Relaxed structures: amorphous W57Al25Si18

A learned potential made each cell by melting and quenching, and DFT then relaxed it at 0 K.

A cell of the glass, with its volume free (Al24Si18W56), relaxed in r2SCAN:
98
Lattice="11.46 0 0 0 11.46 0 0 0 11.46" pbc="T T T"
W 0.008 4.395 0.172
W 10.046 1.84 0.269
W 2.875 5.284 0.299
W 6.505 9.544 0.313
Si 7.667 2.797 0.449
W 0.617 11.058 0.42
W 10.235 6.601 0.492
W 7.339 6.975 0.798
W 1.685 7.984 0.917
Al 4.703 3.149 1.145
W 3.469 9.878 1.13
W 7.59 0.251 1.235
Si 5.293 5.663 1.185
Al 5.03 0.569 1.541
Si 8.553 4.867 1.616
Al 2.545 0.91 1.705
Si 10.856 8.857 1.655
Al 1.943 3.597 1.93
Al 9.942 11.286 2.226
W 0.149 1.794 2.313
Al 5.349 8.358 2.438
Al 8.038 8.968 2.516
W 10.761 4.238 2.695
W 1.162 6.129 2.694
W 8.614 2.281 2.892
W 1.085 10.401 2.919
W 9.72 6.922 2.972
W 3.836 5.028 3.08
Si 6.297 10.667 3.159
Si 6.387 3.587 3.334
W 6.689 6.175 3.293
W 3.876 2.423 3.466
Al 2.768 8.304 3.462
W 3.829 11.007 3.701
Al 10.153 9.345 4.12
Si 1.807 1.113 4.243
Al 8.696 4.786 4.215
W 8.25 0.206 4.466
W 1.497 3.617 4.525
W 10.858 0.354 4.603
Al 5.919 1.408 4.6
Si 4.799 6.788 4.737
Al 11.093 5.616 5.013
Al 8.29 7.542 5.001
W 6.044 8.974 5.037
W 10.267 2.839 5.081
W 2.455 5.947 5.166
W 0.674 7.997 5.212
W 5.021 4.14 5.433
W 1.907 10.39 5.505
W 7.721 2.989 5.902
Si 7.133 5.49 5.928
W 3.569 1.587 6.127
Si 4.509 10.729 6.114
W 3.454 8.37 6.226
Al 8.125 9.906 6.515
W 0.797 1.392 6.704
Si 11.161 10.501 6.722
Si 10.325 7.295 6.886
Al 6.887 0.73 6.967
W 0.506 3.996 7.009
Si 3.128 4.223 7.119
W 9.515 0.878 7.151
W 5.078 6.303 7.202
W 9.352 4.587 7.346
Al 1.75 6.381 7.589
W 7.86 7.329 7.562
Al 5.803 9.121 7.713
W 0.802 8.725 7.97
W 2.684 10.78 8.027
W 5.288 3.27 8.079
Al 4.826 0.676 8.424
W 2.375 2.097 8.549
Si 7.082 5.066 8.474
W 9.741 9.542 8.52
W 3.509 8.104 8.742
W 7.776 2.584 8.897
W 10.78 2.86 9.149
W 10.78 6.219 9.146
W 0.365 0.063 9.278
W 3.943 5.607 9.397
W 7.235 10.896 9.374
Al 1.477 4.446 9.479
Si 9.364 0.675 9.601
Al 6.139 7.202 9.68
Al 4.741 10.029 9.958
Si 1.612 6.875 10.11
Al 8.588 7.874 10.154
Si 3.835 3.087 10.28
Si 2.08 9.64 10.285
W 8.809 4.688 10.381
W 11.226 8.645 10.531
Al 3.197 0.484 10.653
W 5.991 1.395 10.661
W 6.067 4.337 10.682
W 1.369 2.232 11.052
W 9.412 10.361 11.306
Al 4.234 7.627 11.389

A cell of the glass, with its volume free (Al26Si18W58), relaxed in r2SCAN:
102
Lattice="11.5892 0 0 0 11.5892 0 0 0 11.5892" pbc="T T T"
W 10.459 5.538 0.03
W 7.075 0.854 0.171
W 8.114 3.696 0.237
Al 8.872 10.397 0.203
W 5.406 3.068 0.313
W 3.227 7.48 0.306
Al 11.039 3.05 0.593
Si 5.778 7.959 0.595
W 11.429 0.482 0.943
Al 8.01 6.39 0.977
Si 0.625 7.528 1.135
W 1.308 5.152 1.249
Al 4.852 0.465 1.345
Si 9.048 1.746 1.483
W 2.373 0.042 1.611
Al 3.896 4.588 1.728
W 11.013 9.598 2.015
W 7.643 8.919 2.079
W 4.728 9.458 2.15
Si 6.593 4.715 2.188
Al 1.653 2.706 2.296
W 10.151 6.893 2.446
W 6.584 2.262 2.547
W 9.198 4.204 2.598
Si 2.78 6.843 2.562
Al 2.053 9.252 2.557
W 5.245 6.758 2.735
W 9.054 11.205 2.784
W 10.874 2.048 3.141
W 3.867 1.903 3.394
Si 0.098 4.534 3.408
Al 6.458 11.194 3.388
W 7.726 6.848 3.802
W 0.702 7.173 3.903
Al 1.426 0.371 3.995
W 2.79 4.898 4.049
W 3.865 10.84 4.078
W 9.575 9.123 4.23
Al 8.359 1.606 4.296
Si 5.103 3.78 4.414
Si 5.865 8.665 4.362
W 3.332 8.199 4.666
W 7.601 4.044 4.754
Si 9.789 5.492 4.753
W 1.192 2.786 4.95
W 10.596 0.19 4.984
Al 0.584 9.528 5.024
W 5.799 1.419 5.382
W 5.204 6.118 5.482
Al 10.175 2.902 5.645
W 0.434 5.215 5.896
Al 3.271 1.011 5.99
W 7.797 8.574 6.099
Al 8.109 11.21 6.12
Si 2.83 6.148 6.184
Al 10.545 7.529 6.17
W 5.427 10.41 6.242
Al 7.754 6.092 6.301
Al 2.72 10.113 6.492
W 3.312 3.591 6.59
W 0.783 0.946 6.855
Al 7.786 2.214 6.852
W 6.006 4.114 6.978
W 10.551 10.105 7.105
W 1.421 7.88 7.177
W 4.396 8.027 7.219
W 9.091 4.395 7.569
W 9.854 1.091 7.834
Si 5.013 1.823 7.782
W 0.202 3.398 7.762
W 8.779 7.486 8.269
Si 6.486 9.169 8.316
Al 2.212 5.248 8.364
Al 11.079 5.96 8.421
W 6.252 6.285 8.438
W 6.854 0.257 8.597
W 1.395 10.736 8.685
Al 4.166 10.723 8.684
W 2.622 1.934 8.791
Al 11.258 8.605 9.096
W 8.827 10.138 9.06
W 4.61 3.869 9.335
Si 2.543 8.554 9.281
W 7.165 2.922 9.417
W 0.14 1.692 9.794
Si 9.852 3.54 9.787
Al 4.86 7.916 9.856
Al 8.269 5.527 9.969
Al 4.861 1.207 10.205
Si 10.957 10.848 10.166
Al 0.879 4.135 10.315
W 1.077 6.764 10.312
W 9.295 1.161 10.52
W 7.544 8.098 10.546
W 6.041 10.324 10.737
Si 1.993 0.365 10.788
Si 3.143 5.213 10.864
W 5.726 5.665 11.148
W 10.041 8.046 11.401
W 1.19 9.56 11.368
W 2.846 2.61 11.551
Si 3.682 10.014 11.552

A cell of the glass, with its volume free (Al24Si18W56), relaxed in r2SCAN:
98
Lattice="11.4404 0 0 0 11.4404 0 0 0 11.4404" pbc="T T T"
W 0.044 1.015 0.136
Si 5.888 9.023 0.437
W 10.371 9.892 0.536
W 2.841 4.368 0.581
Si 4.678 6.107 0.641
W 9.495 5.689 0.925
Al 2.57 0.413 1.115
W 5.205 3.296 1.06
W 0.165 7.64 1.1
W 3.494 8.948 1.236
W 5.204 0.64 1.567
Si 1.291 2.712 1.637
Al 0.528 5.121 1.645
W 7.829 10.25 1.578
W 6.738 7.139 1.662
Si 9.863 0.471 1.917
W 7.694 1.799 1.941
Al 7.477 4.447 2.21
W 2.775 6.673 2.279
Al 1.21 9.864 2.338
W 10.187 2.996 2.363
W 9.398 7.824 2.495
Si 5.25 9.684 2.788
W 3.357 2.342 2.935
W 4.565 4.859 3.053
W 0.567 0.979 3.314
Si 6.724 11.398 3.546
W 10.148 5.287 3.585
W 0.688 7.311 3.688
W 10.277 10.006 3.658
Al 3.348 11.268 3.737
Al 5.906 2.539 3.812
W 1.633 4.343 3.924
Al 7.588 8.956 3.878
Al 5.377 7.373 4.002
W 3.041 8.654 4.147
W 9.093 0.93 4.218
Si 8.02 6.336 4.196
W 8.259 3.513 4.565
Si 3.347 6.065 4.945
W 1.085 10.216 5.024
W 1.956 1.745 5.322
W 10.927 3.051 5.266
Al 3.96 3.411 5.328
W 6.04 5.223 5.271
W 5.566 9.875 5.301
W 9.989 7.759 5.416
Si 11.404 5.632 5.661
W 7.089 0.654 5.949
Al 8.754 10.057 5.966
Al 4.429 0.757 6.149
Al 1.656 7.744 6.164
W 10.815 0.507 6.268
Al 7.136 7.651 6.291
Si 3.332 9.761 6.409
W 8.942 5.335 6.584
Si 8.973 2.409 6.734
W 1.864 4.455 6.653
W 6.305 3.146 6.812
W 4.483 7.527 6.753
Si 11.297 9.335 7.189
Al 4.351 4.891 7.415
W 1.806 11.436 7.455
Si 0.898 2.374 7.612
Al 6.594 9.932 7.821
W 3.516 2.347 7.997
W 0.077 6.625 7.962
W 9.107 8.332 8.042
W 8.715 0.179 8.101
W 10.736 4.181 8.162
W 6.735 5.699 8.193
Si 2.619 6.607 8.208
W 6.217 1.256 8.574
W 2.076 8.998 8.581
Al 4.059 11.086 8.736
W 8.044 3.355 8.877
Al 10.38 1.865 9.169
W 11.164 10.853 9.257
W 2.304 4.429 9.35
W 9.096 5.949 9.45
Si 4.673 6.329 9.592
W 6.813 7.916 9.576
W 5.072 3.782 9.757
Al 1.952 1.141 9.859
W 11.059 8.342 9.898
Al 4.308 8.839 9.971
Si 8.676 9.811 9.976
W 6.316 10.93 10.436
Al 0.074 5.679 10.517
Si 4.489 1.422 10.635
Si 0.676 3.256 10.773
W 2.407 7.111 10.777
W 8.806 0.606 10.964
Al 6.951 2.329 10.956
Al 7.028 5.221 11.017
W 9.591 3.512 11.094
Al 1.519 9.854 11.093
Al 8.677 7.887 11.402

A cell of the glass, with its volume free (Al26Si18W58), relaxed in r2SCAN:
102
Lattice="11.6173 0 0 0 11.6173 0 0 0 11.6173" pbc="T T T"
W 8.914 0.957 0.243
Si 3 5.399 0.32
W 5.292 6.723 0.473
W 4.819 3.594 0.603
W 3.017 7.977 0.689
Si 7.474 8.242 0.84
W 11.11 5.195 0.886
W 5.315 9.48 1.257
W 9.622 9.8 1.346
Si 11.243 7.642 1.394
Si 7.14 11.161 1.685
Al 6.781 4.794 1.773
W 4.715 0.515 1.874
W 9.091 3.584 1.874
W 6.941 2.105 1.971
W 8.931 6.597 1.952
W 11.402 2.255 2.094
W 2.081 3.782 2.219
Al 2.104 1.024 2.309
Al 0.034 11.054 2.326
W 1.585 6.311 2.417
Al 4.268 5.37 2.515
Al 2.957 10.126 2.505
W 9.214 0.444 2.786
W 6.461 7.158 2.919
W 4.556 2.905 3.321
Al 1.023 8.734 3.409
W 3.825 7.717 3.47
W 7.952 9.439 3.507
Al 11.503 4.371 3.704
W 5.394 10.003 3.778
Si 8.44 5.166 3.927
W 10.713 6.963 3.859
W 6.689 0.649 4.157
W 3.757 0.367 4.374
W 11.16 1.195 4.536
W 9.078 2.746 4.46
Si 6.706 3.198 4.473
W 1.998 2.374 4.593
W 10.367 9.781 4.556
W 1.307 11.096 4.665
Al 3.077 4.8 4.802
W 5.7 5.468 4.856
Si 5.875 8.082 5.239
Si 8.933 0.168 5.333
Al 1.394 6.844 5.266
W 8.366 7.279 5.255
Al 3.081 9.386 5.433
W 10.132 5.059 5.93
W 4.858 2.352 5.996
Si 0.33 3.442 6.046
W 7.416 9.888 6.184
Si 5.396 11.322 6.178
W 3.827 6.903 6.312
W 7.624 4.533 6.492
W 7.222 1.502 6.717
Si 9.883 8.604 6.725
Si 0.596 9.951 6.724
W 3.118 0.32 7.018
W 0.68 1.116 7.074
W 9.834 2.142 7.067
Al 2.644 3.061 7.21
W 6.438 6.961 7.387
Al 4.825 4.696 7.498
Al 11.609 6.422 7.554
W 1.96 8.121 7.718
Al 4.699 9.156 7.687
Al 10.12 11.13 7.711
Si 2.33 5.669 8.041
W 8.924 6.718 8.183
Si 6.913 3.296 8.417
W 0.454 3.935 8.469
Al 6.441 11.1 8.551
Al 9.291 4.121 8.713
Al 8.396 9.273 8.683
W 11.19 8.553 8.97
W 4.832 2.224 9.114
W 0.994 10.785 9.162
Al 8.245 1.088 9.29
W 4.206 6.957 9.306
Si 3.903 11.478 9.334
W 1.941 1.619 9.391
W 10.842 1.608 9.513
W 3.11 4.071 9.804
Si 10.684 5.727 9.913
W 6.888 7.5 10.037
Si 2.486 8.838 9.967
Al 5.82 4.966 10.062
Al 4.977 9.381 10.366
Al 10.19 10.701 10.406
W 1.147 6.683 10.717
W 9.579 7.918 10.941
W 7.605 10.241 10.924
W 8.427 5.455 11.025
W 5.807 0.608 11.116
Al 7.262 3.008 11.118
Si 9.928 3.321 11.143
Al 0.889 3.361 11.222
W 3 10.816 11.507
Al 0.568 0.566 11.592
Al 3.192 1.843 11.606
W 0.581 9.411 11.614

A cell of the glass, with its volume free (Al24Si18W56), relaxed in r2SCAN:
98
Lattice="11.4528 0 0 0 11.4528 0 0 0 11.4528" pbc="T T T"
W 6.362 8.635 0.111
Al 9.959 5.269 0.18
Si 8.633 7.423 0.326
W 1.574 3.458 0.38
Al 0.993 6.04 0.395
W 10.317 2.804 0.706
W 6.834 11.027 0.803
Al 11.125 8.992 1.1
Al 4.197 10.538 1.293
Si 3.768 3.247 1.423
Al 4.34 7.295 1.449
W 1.467 10.935 1.428
Si 8.165 2.028 1.547
W 10.256 0.133 1.573
W 5.682 4.811 1.572
W 5.716 1.809 1.659
Al 8.536 4.491 2.204
Al 2.725 5.196 2.216
W 8.583 9.346 2.304
Si 0.585 2.032 2.357
W 7.102 6.933 2.371
W 10.153 6.884 2.36
W 1.505 7.53 2.413
W 3.04 1.215 2.747
W 11.388 4.667 2.661
W 5.705 9.075 2.981
Al 7.547 0.232 3.1
W 9.656 2.247 3.581
W 11.447 9.29 3.627
Al 2.756 10.14 3.639
W 7.054 2.736 3.923
Si 6.537 5.122 3.893
W 5.156 0.138 4.021
W 4.394 3.534 3.962
W 4.401 6.458 4.034
Si 9.674 11.117 3.983
Si 9.059 7.865 4.348
W 0.714 0.472 4.355
Al 1.942 5.288 4.592
Si 2.349 7.851 4.613
Si 2.173 2.644 4.748
W 8.957 5.276 4.678
W 7.338 9.644 4.791
W 11.315 3.657 5.106
W 11.358 6.913 5.139
W 6.582 7.187 5.44
W 4.474 9.093 5.442
W 7.89 0.683 5.661
W 3.126 0.447 5.753
Si 10.384 1.246 5.873
Si 5.585 2.008 5.925
W 10.221 9.796 5.994
W 1.406 9.558 6.139
W 6.165 4.495 6.22
Si 3.759 4.871 6.218
W 8.526 3.066 6.537
W 8.898 7.426 6.805
W 2.922 7.288 6.956
W 5.62 11.16 7.007
Al 10.182 5.086 7.073
W 1.439 4.853 7.24
Si 2.122 2.19 7.255
Al 7.885 9.887 7.279
W 0.552 0.147 7.577
Al 11.227 2.763 7.636
Si 3.444 10.052 7.592
W 11.405 7.265 7.791
Si 6.806 6.403 7.891
Al 9.401 0.644 8.09
W 5.569 8.575 8.185
Al 6.984 1.659 8.286
Al 4.257 1.446 8.535
W 4.463 5.706 8.564
W 10.181 9.573 8.555
Si 6.815 4.155 8.688
W 1.517 9.086 8.852
W 9.325 3.231 9.304
Al 2.687 3.641 9.289
W 8.861 5.772 9.311
Al 2.02 6.571 9.386
W 7.98 8.195 9.389
Al 2.177 0.039 9.632
W 0.118 4.688 9.601
W 7.223 10.732 9.559
W 4.472 10.344 9.929
Al 0.264 1.891 10.078
Si 4.202 7.809 10.218
W 10.924 7.622 10.371
W 5.054 3.342 10.491
Si 5.825 1.064 10.585
W 6.309 6.138 10.607
Al 0.056 10.607 10.591
Al 8.969 1.008 10.74
W 7.524 3.741 11.192
Al 3.622 5.377 11.172
W 9.112 9.856 11.185
Al 3.354 1.302 11.438
W 2.12 8.637 11.444

A cell of the glass, with its volume free (Al26Si18W58), relaxed in r2SCAN:
102
Lattice="11.5894 0 0 0 11.5894 0 0 0 11.5894" pbc="T T T"
Si 2.228 3.79 0.109
Al 7.009 5.658 0.056
W 5.123 7.715 0.065
W 0.002 10.33 0.219
Si 5.982 1.871 0.256
Al 6.957 9.699 0.429
W 9.567 5.677 0.455
Al 1.138 1.177 0.881
W 8.133 3.355 0.92
W 0.838 5.833 0.989
W 3.593 1.84 1.1
W 2.613 10.199 1.256
W 10.173 1.218 1.392
W 7.657 0.546 1.569
Al 2.95 7.518 1.757
W 7.833 7.654 1.762
W 0.572 8.429 1.895
W 9.591 9.69 2.134
W 3.45 4.857 2.158
Al 5.626 6.385 2.376
W 4.877 9.126 2.405
W 5.129 0.224 2.497
W 10.514 4.2 2.541
W 5.981 3.031 2.617
W 1.432 3.347 2.609
W 10.189 6.89 2.725
Al 0.255 10.909 2.716
Al 7.925 5.147 2.917
Al 7.255 9.922 3.221
Al 2.588 0.418 3.338
W 8.846 2.535 3.563
Si 3.669 2.745 3.591
W 1.263 6.26 3.575
Al 11.322 1.704 3.712
Si 7.061 0.926 3.973
W 2.261 9.27 4.104
W 3.798 7 4.222
W 9.479 11.372 4.173
W 5.241 4.832 4.543
Al 8.574 7.513 4.536
W 11.22 8.909 4.565
Si 4.732 10.344 4.634
Al 0.05 4.02 4.95
W 6.048 8.124 4.885
W 4.933 1.304 5.185
W 0.578 11.299 5.234
W 1.81 2.022 5.281
Al 6.996 3.069 5.358
W 2.76 4.528 5.431
W 9.039 4.755 5.4
Al 10.945 6.494 5.492
Si 8.03 9.723 5.702
Si 7.003 6.023 5.876
W 1.937 7.311 5.973
Al 3.02 11.362 6.076
W 7.897 0.715 6.323
W 10.418 1.84 6.251
W 3.99 8.816 6.646
Al 10.227 10.387 6.739
Si 4.88 3.718 6.896
W 5.969 10.482 6.987
W 4.658 6.203 7.076
W 9.27 7.778 7.229
Si 0.912 3.149 7.296
W 1.445 9.72 7.272
W 10.535 4.765 7.55
Si 1.534 5.437 7.52
Al 6.622 7.916 7.511
Al 8.387 3.039 7.611
Si 5.794 1.487 7.714
W 3.196 2.05 7.662
W 0.608 0.542 7.885
W 0.116 7.524 7.949
Al 7.881 5.634 8.15
W 3.943 11.166 8.541
W 9.325 0.504 8.603
Al 2.777 7.373 8.701
Si 8.157 9.748 8.654
Si 10.765 2.625 8.872
W 3.537 4.533 9.067
W 10.88 9.927 9.291
Si 5.561 6.324 9.517
Si 10.057 6.585 9.516
W 5.7 9.226 9.477
W 6.775 0.245 9.689
Al 6.67 3.211 9.693
W 1.567 2.424 9.761
W 9.201 4.243 9.936
W 0.86 5.387 9.965
Al 4.234 1.88 10.062
W 7.807 7.613 10.058
W 2.018 11.427 10.239
Si 3.322 9.235 10.419
Al 11.155 0.821 10.454
Al 0.971 8.07 10.638
Si 8.781 1.782 10.736
Si 3.144 6.07 11.229
Al 9.105 10.881 11.152
W 4.918 4.218 11.416
W 4.812 11.12 11.375
W 11.15 3.363 11.527
Al 9.941 8.275 11.584
